Relaxed structures: Fm-3m TiN(100) on Cmcm TiSi2(021)

9 cells of TiN(100) on 3 of TiSi2(021), with [02-1] along [31-2]; the film is strained by +3.5% and −3.4% in the plane and +0.1% along its normal. The learned potential PET-MAD placed the film on the substrate, for up to three pairs of terminations. DFT then relaxed up to 6 Å on each side of the interface, with the rest of the substrate held and the rest of the film rigid, and the same atoms of each slab alone.

The interface (54 N, 48 Si and 78 Ti atoms), relaxed in r2SCAN+rVV10:
180
Lattice="5.2836 7.6333 0 -5.2836 7.6333 0 0 0 38.4" pbc="T T F"
Si -0.002 2.652 7.1
Si -1.763 10.286 7.1
Si 1.759 10.286 7.1
Si -3.523 6.154 7.458
Si 0 6.154 7.458
Si 3.522 6.154 7.458
Ti -3.524 8.674 8.152
Ti -0.001 8.674 8.152
Ti 3.521 8.674 8.152
Ti -1.762 4.281 8.377
Ti 1.76 4.281 8.377
Ti -0.001 11.914 8.377
Si -1.76 6.868 8.977
Si 1.762 6.868 8.977
Si 0.001 14.501 8.977
Si -0.001 2.443 9.407
Si -1.762 10.077 9.407
Si 1.76 10.077 9.407
Si -0.002 4.677 10.204
Si -1.763 12.31 10.204
Si 1.759 12.31 10.204
Si -3.52 7.742 10.605
Si 0.002 7.742 10.605
Si 3.524 7.742 10.605
Ti -1.762 2.666 11.276
Ti 1.76 2.666 11.276
Ti -0.001 10.3 11.276
Ti -1.762 5.973 11.541
Ti 1.761 5.973 11.541
Ti 0 13.607 11.541
Si 0 0.902 12.161
Si -1.761 8.536 12.161
Si 1.761 8.536 12.161
Si 0 4.025 12.527
Si -1.761 11.659 12.527
Si 1.761 11.659 12.527
Si -3.522 6.251 13.367
Si 0 6.251 13.367
Si 3.522 6.251 13.367
Si -3.527 9.364 13.764
Si 0.001 9.376 13.761
Si 3.518 9.37 13.765
Ti -1.751 4.293 14.412
Ti 1.755 4.308 14.379
Ti 0.002 11.955 14.386
Ti -1.76 7.614 14.675
Ti 1.766 7.606 14.668
Ti -0.013 15.231 14.677
Si -1.766 10.197 15.3
Si -0.005 2.515 15.352
Si 1.747 10.159 15.355
Si -3.524 5.669 15.672
Si 0.034 5.694 15.661
Si 3.5 5.678 15.698
Si -3.542 7.832 16.592
Si 0.012 7.877 16.576
Si 3.498 7.923 16.561
Si 1.736 3.41 16.947
Si -1.76 3.354 16.998
Si -0.004 11.071 16.964
Ti -1.666 5.969 17.414
Ti 1.729 6.043 17.525
Ti -0.037 13.695 17.474
Ti -1.811 9.274 17.686
Ti 0.023 1.535 17.952
Ti 1.691 9.232 17.975
Si -1.789 11.831 18.347
Si 1.767 11.959 18.335
Si -0.007 4.162 18.407
Si 3.454 7.429 18.946
Si -3.317 6.955 18.959
Si -0.476 7.713 19.016
N 0.32 1.239 20.823
Ti -1.102 5.695 20.757
N -3.177 6.318 20.775
N 3.311 7.098 20.799
Ti 1.299 7.541 20.834
N -0.852 7.94 20.833
N 1.501 9.637 20.773
Ti -0.566 10.167 20.795
Ti 0.042 14.249 20.827
Ti 0.589 3.333 20.868
N -1.464 3.711 20.881
Ti 2.955 4.895 20.87
N 0.936 5.439 20.887
Ti -2.975 8.606 20.893
Ti 3.583 9.353 20.859
N -2.647 10.537 20.858
Ti 1.772 11.657 20.871
N -0.244 12.205 20.861
Ti 0.308 1.151 22.944
N 2.977 4.994 22.928
N -1.135 5.837 22.887
Ti -3.172 6.32 22.886
Ti 3.277 7.121 22.934
N 1.215 7.547 22.918
Ti -0.843 7.926 22.878
N -2.903 8.412 22.93
N 3.552 9.255 22.915
Ti 1.485 9.62 22.939
N -0.554 10.094 22.887
N 1.795 11.786 22.942
N 0.047 14.325 22.907
N 0.616 3.314 22.951
Ti -1.438 3.751 22.976
Ti 0.922 5.488 22.951
Ti -2.613 10.507 22.972
Ti -0.238 12.25 22.951
Ti 0.621 3.313 25.034
Ti 2.964 4.972 25.027
Ti -1.148 5.836 25.035
N -3.193 6.279 25.047
Ti 1.209 7.563 25.029
N -0.844 7.968 25.045
Ti -2.892 8.414 25.023
Ti 3.565 9.268 25.024
Ti -0.546 10.1 25.017
Ti 1.788 11.774 25.024
Ti 0.038 14.319 25.023
N 0.329 1.18 25.066
N -1.435 3.734 25.079
N 0.915 5.432 25.074
N 3.268 7.122 25.053
N 1.504 9.661 25.063
N -2.606 10.512 25.08
N -0.259 12.212 25.072
N 0.624 3.305 27.148
N 2.972 5.002 27.148
N -1.137 5.85 27.148
N 1.211 7.546 27.148
N -2.898 8.394 27.148
N 3.559 9.242 27.148
N -0.55 10.091 27.148
N 1.798 11.787 27.148
N 0.037 14.331 27.148
Ti 0.329 1.186 27.175
Ti -1.433 3.73 27.175
Ti 0.916 5.427 27.175
Ti -3.194 6.275 27.175
Ti 3.264 7.123 27.175
Ti -0.846 7.971 27.175
Ti 1.503 9.667 27.175
Ti -2.607 10.515 27.175
Ti -0.258 12.212 27.175
N 0.329 1.184 29.276
Ti 0.622 3.304 29.257
N -1.432 3.728 29.276
Ti 2.97 5 29.257
N 0.917 5.425 29.276
Ti -1.14 5.849 29.257
N -3.193 6.273 29.276
N 3.265 7.121 29.276
Ti 1.209 7.545 29.257
N -0.845 7.969 29.276
Ti -2.901 8.393 29.257
Ti 3.557 9.241 29.257
N 1.504 9.665 29.276
Ti -0.553 10.089 29.257
N -2.606 10.513 29.276
Ti 1.796 11.786 29.257
N -0.258 12.21 29.276
Ti 0.034 14.33 29.257
Ti 0.33 1.183 31.254
Ti -1.432 3.727 31.254
Ti 0.916 5.424 31.254
Ti -3.193 6.272 31.254
Ti 3.265 7.12 31.254
Ti -0.845 7.968 31.254
Ti 1.504 9.664 31.254
Ti -2.606 10.513 31.254
Ti -0.258 12.209 31.254
N 0.624 3.305 31.433
N 2.972 5.002 31.433
N -1.137 5.85 31.433
N 1.211 7.546 31.433
N -2.898 8.394 31.433
N 3.559 9.242 31.433
N -0.55 10.091 31.433
N 1.798 11.787 31.433
N 0.037 14.331 31.433

The strained slab of Fm-3m TiN(100) alone (54 N and 54 Ti atoms), relaxed in r2SCAN+rVV10:
108
Lattice="5.2836 7.6333 0 -5.2836 7.6333 0 0 0 24" pbc="T T F"
N 0.319 1.169 6.676
N -1.443 3.714 6.676
N 0.905 5.41 6.676
N -3.204 6.258 6.676
N 3.254 7.106 6.676
N -0.856 7.955 6.676
N 1.492 9.651 6.676
N -2.617 10.499 6.676
N -0.269 12.195 6.676
Ti 0.612 3.289 6.847
Ti 2.96 4.986 6.846
Ti -1.149 5.834 6.846
Ti 1.199 7.53 6.847
Ti -2.911 8.378 6.847
Ti 3.547 9.226 6.847
Ti -0.562 10.075 6.847
Ti 1.786 11.771 6.847
Ti 0.025 14.315 6.847
N 0.612 3.29 8.821
N 2.96 4.986 8.821
N -1.149 5.834 8.821
N 1.199 7.53 8.821
N -2.91 8.379 8.821
N 3.547 9.227 8.821
N -0.562 10.075 8.821
N 1.786 11.771 8.821
N 0.025 14.316 8.821
Ti 0.319 1.169 8.862
Ti -1.443 3.714 8.862
Ti 0.906 5.41 8.862
Ti -3.204 6.258 8.862
Ti 3.254 7.106 8.862
Ti -0.856 7.954 8.862
Ti 1.493 9.651 8.862
Ti -2.617 10.5 8.862
Ti -0.269 12.195 8.862
Ti 0.612 3.29 10.916
Ti 2.961 4.986 10.916
Ti -1.148 5.835 10.916
Ti 1.2 7.531 10.916
Ti -2.91 8.379 10.916
Ti 3.548 9.227 10.916
Ti -0.562 10.075 10.916
Ti 1.786 11.771 10.916
Ti 0.025 14.316 10.916
N 0.319 1.17 10.972
N -1.442 3.714 10.972
N 0.906 5.41 10.972
N -3.203 6.258 10.972
N 3.254 7.106 10.972
N -0.855 7.955 10.972
N 1.493 9.651 10.972
N -2.616 10.499 10.972
N -0.268 12.196 10.972
N 0.614 3.29 13.043
N 2.962 4.986 13.043
N -1.148 5.835 13.043
N 1.201 7.531 13.043
N -2.909 8.379 13.043
N 3.549 9.227 13.043
N -0.561 10.075 13.043
N 1.788 11.771 13.043
N 0.026 14.316 13.043
Ti 0.318 1.17 13.071
Ti -1.443 3.715 13.071
Ti 0.905 5.411 13.071
Ti -3.204 6.259 13.071
Ti 3.254 7.107 13.071
Ti -0.856 7.956 13.071
Ti 1.492 9.652 13.071
Ti -2.617 10.5 13.071
Ti -0.269 12.196 13.071
N 0.319 1.168 15.171
Ti 0.611 3.289 15.152
N -1.442 3.713 15.171
Ti 2.959 4.985 15.152
N 0.906 5.409 15.171
Ti -1.15 5.833 15.152
N -3.203 6.257 15.171
N 3.254 7.105 15.171
Ti 1.198 7.53 15.152
N -0.855 7.954 15.171
Ti -2.911 8.378 15.152
Ti 3.546 9.226 15.152
N 1.493 9.65 15.171
Ti -0.563 10.074 15.152
N -2.616 10.498 15.171
Ti 1.785 11.77 15.152
N -0.268 12.194 15.171
Ti 0.024 14.315 15.152
Ti 0.319 1.167 17.149
Ti -1.442 3.712 17.149
Ti 0.906 5.408 17.149
Ti -3.203 6.256 17.149
Ti 3.254 7.104 17.149
Ti -0.855 7.953 17.149
Ti 1.493 9.649 17.149
Ti -2.616 10.497 17.149
Ti -0.268 12.193 17.149
N 0.614 3.29 17.328
N 2.962 4.986 17.328
N -1.147 5.834 17.328
N 1.201 7.531 17.328
N -2.909 8.379 17.328
N 3.549 9.227 17.328
N -0.56 10.075 17.328
N 1.788 11.771 17.328
N 0.027 14.316 17.328
